Relaxed crystal structures

Pd2InF7 (P2/m), relaxed in r2SCAN:
{"group": "P2/m", "cell": {"a": 5.871, "b": 4.059, "c": 7.035, "beta": 113.92}, "sites": [["Pd", "2m", 0.3297, 0, 0.5781], ["In", "1a", 0, 0, 0], ["F", "1b", 0, 0.5, 0], ["F", "2m", 0.0085, 0, 0.3025], ["F", "2m", 0.3827, 0, 0.1365], ["F", "2n", 0.3138, 0.5, 0.5831]]}

Pd2InF7 (P-1), relaxed in r2SCAN:
{"group": "P-1", "cell": {"a": 9.657, "b": 5.074, "c": 5.915, "alpha": 90.24, "beta": 91.41, "gamma": 75.4}, "sites": [["Pd", "1a", 0, 0, 0], ["Pd", "1g", 0, 0.5, 0.5], ["In", "2i", 0.308, 0.8572, 0.6948], ["Pd", "2i", 0.2953, 0.361, 0.1945], ["F", "2i", 0.0757, 0.3043, 0.1848], ["F", "2i", 0.0876, 0.1181, 0.6866], ["F", "2i", 0.2146, 0.7325, -0.0111], ["F", "2i", 0.2114, 0.5858, 0.5109], ["F", "2i", 0.3545, 0.1622, 0.8823], ["F", "2i", 0.3515, -0.0025, 0.39], ["F", "2i", 0.4964, 0.5771, 0.7501]]}

Pd2InF7 (P-1), relaxed in r2SCAN:
{"group": "P-1", "cell": {"a": 9.584, "b": 5.281, "c": 5.437, "alpha": 90.6, "beta": 78.43, "gamma": 75.4}, "sites": [["Pd", "1a", 0, 0, 0], ["Pd", "1g", 0, 0.5, 0.5], ["In", "2i", 0.3044, 0.856, 0.4088], ["Pd", "2i", 0.2898, 0.3605, 0.9107], ["F", "2i", 0.0773, 0.3163, 0.1249], ["F", "2i", 0.0913, 0.1068, 0.6162], ["F", "2i", 0.1991, 0.7577, 0.1218], ["F", "2i", 0.2027, 0.5757, 0.5983], ["F", "2i", 0.3605, 0.9786, 0.7242], ["F", "2i", 0.3481, 0.173, 0.2309], ["F", "2i", 0.4976, 0.5912, 0.2548]]}

Pd2InF7 (C2221), relaxed in r2SCAN:
{"group": "C222_1", "cell": {"a": 5.463, "b": 20.984, "c": 4.913}, "sites": [["In", "4b", 0, 0.5695, 0.25], ["Pd", "4b", 0, 0.8648, 0.25], ["Pd", "4b", 0, 0.2818, 0.25], ["F", "4a", 0.3492, 0, 0], ["F", "8c", 0.8049, 0.0722, 0.01], ["F", "8c", 0.3362, 0.1422, 1.0024], ["F", "8c", 0.8342, 0.2126, 0.9863]]}

PdF2 (P21/c), no spin, relaxed in r2SCAN:
{"group": "P2_1/c", "cell": {"a": 4.189, "b": 4.27, "c": 5.422, "beta": 116.01}, "sites": [["Pd", "2a", 0, 0, 0], ["F", "4e", 0.2342, 0.3304, 0.279]]}

Pd2InF7 (P-1), relaxed in r2SCAN:
{"group": "P-1", "cell": {"a": 37.547, "b": 5.132, "c": 5.868, "alpha": 90.04, "beta": 91.67, "gamma": 90.15}, "sites": [["Pd", "1a", 0, 0, 0], ["Pd", "1g", 0, 0.5, 0.5], ["Pd", "2i", 0.074, 0.0016, 0.6964], ["Pd", "2i", 0.074, 0.5015, 0.1963], ["Pd", "2i", 0.148, 0.0031, 0.3928], ["Pd", "2i", 0.1481, 0.5028, 0.8921], ["Pd", "2i", 0.2216, 0.0072, 0.0872], ["Pd", "2i", 0.2221, 0.5054, 0.5875], ["Pd", "2i", 0.2957, 0.5054, 0.2829], ["In", "2i", 0.2977, 0.0111, 0.782], ["In", "2i", 0.3979, 0.9965, 0.9003], ["In", "2i", 0.3967, 0.4984, 0.3987], ["In", "1d", 0.5, 0, 0], ["In", "1h", 0.5, 0.5, 0.5], ["F", "2i", 0.0215, 0.3192, 0.1977], ["F", "2i", 0.0215, 0.1817, 0.6978], ["F", "2i", 0.0526, 0.6821, 0.4988], ["F", "2i", 0.0526, 0.82, 0.9987], ["F", "2i", 0.0954, 0.3222, 0.8929], ["F", "2i", 0.0954, 0.1822, 0.3935], ["F", "2i", 0.1267, 0.6821, 0.1958], ["F", "2i", 0.1267, 0.8231, 0.6962], ["F", "2i", 0.1695, 0.3252, 0.5872], ["F", "2i", 0.1687, 0.1798, 0.087], ["F", "2i", 0.201, 0.6791, 0.8946], ["F", "2i", 0.2009, 0.8298, 0.3949], ["F", "2i", 0.2407, 0.3432, 0.272], ["F", "2i", 0.2433, 0.1657, 0.7729], ["F", "2i", 0.2749, 0.8385, 0.0761], ["F", "2i", 0.275, 0.69, 0.6009], ["F", "2i", 0.3095, 0.3384, 0.9658], ["F", "2i", 0.3083, 0.1631, 0.4727], ["F", "2i", 0.3462, 0.8448, 0.8532], ["F", "2i", 0.347, 0.6606, 0.3517], ["F", "2i", 0.3818, 0.3085, 0.6968], ["F", "2i", 0.3825, 0.1791, 0.1972], ["F", "2i", 0.4124, 0.6771, 0.0975], ["F", "2i", 0.4123, 0.8143, 0.6013], ["F", "2i", 0.4489, 0.1458, 0.9501], ["F", "2i", 0.4483, 0.3582, 0.4501], ["F", "2i", 0.4857, 0.6789, 0.8021], ["F", "2i", 0.4858, 0.8212, 0.3025]]}

Pd2InF7 (C2/c), relaxed in r2SCAN:
{"group": "C2/c", "cell": {"a": 17.359, "b": 4.78, "c": 7.767, "beta": 109.25}, "sites": [["In", "4a", 0, 0, 0], ["Pd", "8f", 0.1709, 0.5049, 0.1697], ["F", "4e", 0, 0.8463, 0.25], ["F", "8f", 0.1145, 0.8333, 0.0292], ["F", "8f", 0.0616, 0.3485, 0.1392], ["F", "8f", 0.2219, 0.167, 0.308]]}

Pd2InF7 (C2221), relaxed in r2SCAN:
{"group": "C222_1", "cell": {"a": 4.997, "b": 22.466, "c": 5.016}, "sites": [["In", "4b", 0, 0.5632, 0.25], ["Pd", "4b", 0, 0.8636, 0.25], ["Pd", "4b", 0, 0.7143, 0.25], ["F", "4a", 0.3327, 0, 0], ["F", "8c", 0.8143, 0.0701, 0.9929], ["F", "8c", 0.3292, 0.138, 0.0376], ["F", "8c", 0.8222, 0.2119, 0.9664]]}

InF3 (P6322), no spin, relaxed in r2SCAN:
{"group": "P6_322", "cell": {"a": 5.137, "c": 4.972}, "sites": [["In", "2c", "1/3", "2/3", 0.25], ["F", "6g", 0.3513, 0, 0]]}

Pd2InF7 (P21212), relaxed in r2SCAN:
{"group": "P2_12_12", "cell": {"a": 5.06, "b": 4.982, "c": 44.714}, "sites": [["Pd", "2a", 0, 0, 0.0187], ["Pd", "2a", 0, 0, 0.9439], ["Pd", "2a", 0, 0, 0.0934], ["Pd", "2a", 0, 0, 0.8691], ["Pd", "2a", 0, 0, 0.1681], ["Pd", "2a", 0, 0, 0.7941], ["Pd", "2a", 0, 0, 0.2424], ["Pd", "2a", 0, 0, 0.7189], ["In", "2a", 0, 0, 0.3179], ["In", "2b", 0, 0.5, 0.383], ["In", "2b", 0, 0.5, 0.5831], ["In", "2a", 0, 0, 0.5169], ["F", "4c", 0.3091, 0.2964, 0.0187], ["F", "4c", 0.8094, 0.204, 0.0561], ["F", "4c", 0.3102, 0.2954, 0.0935], ["F", "4c", 0.8111, 0.206, 0.1308], ["F", "4c", 0.3129, 0.2928, 0.1683], ["F", "4c", 0.8149, 0.2101, 0.2054], ["F", "4c", 0.3174, 0.2874, 0.2432], ["F", "4c", 0.8279, 0.2129, 0.2805], ["F", "4c", 0.3133, 0.2558, 0.3143], ["F", "4c", 0.8418, 0.2527, 0.35], ["F", "4c", 0.3253, 0.247, 0.385], ["F", "4c", 0.8268, 0.2517, 0.4149], ["F", "4c", 0.3494, 0.2499, 0.45], ["F", "4c", 0.8282, 0.2501, 0.4851]]}

Pd2InF7 (P21/c), relaxed in r2SCAN:
{"group": "P2_1/c", "cell": {"a": 40.03, "b": 4.725, "c": 5.462, "beta": 90.11}, "sites": [["Pd", "4e", 0.0402, 0.0001, 0.4926], ["Pd", "4e", 0.1216, 0.5001, 0.4983], ["Pd", "4e", 0.2032, 0, 0.5], ["Pd", "4e", 0.2846, 0.0001, 0.0021], ["In", "4e", 0.3701, 0.0461, 0.6267], ["In", "4e", 0.4562, 0.5401, 0.8683], ["F", "4e", 0.0225, 0.1759, 0.1871], ["F", "4e", 0.0584, 0.678, 0.296], ["F", "4e", 0.1032, 0.1804, 0.2994], ["F", "4e", 0.1401, 0.6806, 0.1974], ["F", "4e", 0.1847, 0.1807, 0.1986], ["F", "4e", 0.2217, 0.6805, 0.3014], ["F", "4e", 0.2659, 0.1784, 0.3042], ["F", "4e", 0.3034, 0.6737, 0.1963], ["F", "4e", 0.3395, 0.1836, 0.3379], ["F", "4e", 0.3664, 0.6552, 0.4629], ["F", "4e", 0.4023, 0.1707, 0.3333], ["F", "4e", 0.4242, 0.672, 0.1597], ["F", "4e", 0.4572, 0.1426, 0.0284], ["F", "4e", 0.4872, 0.6666, 0.1638]]}
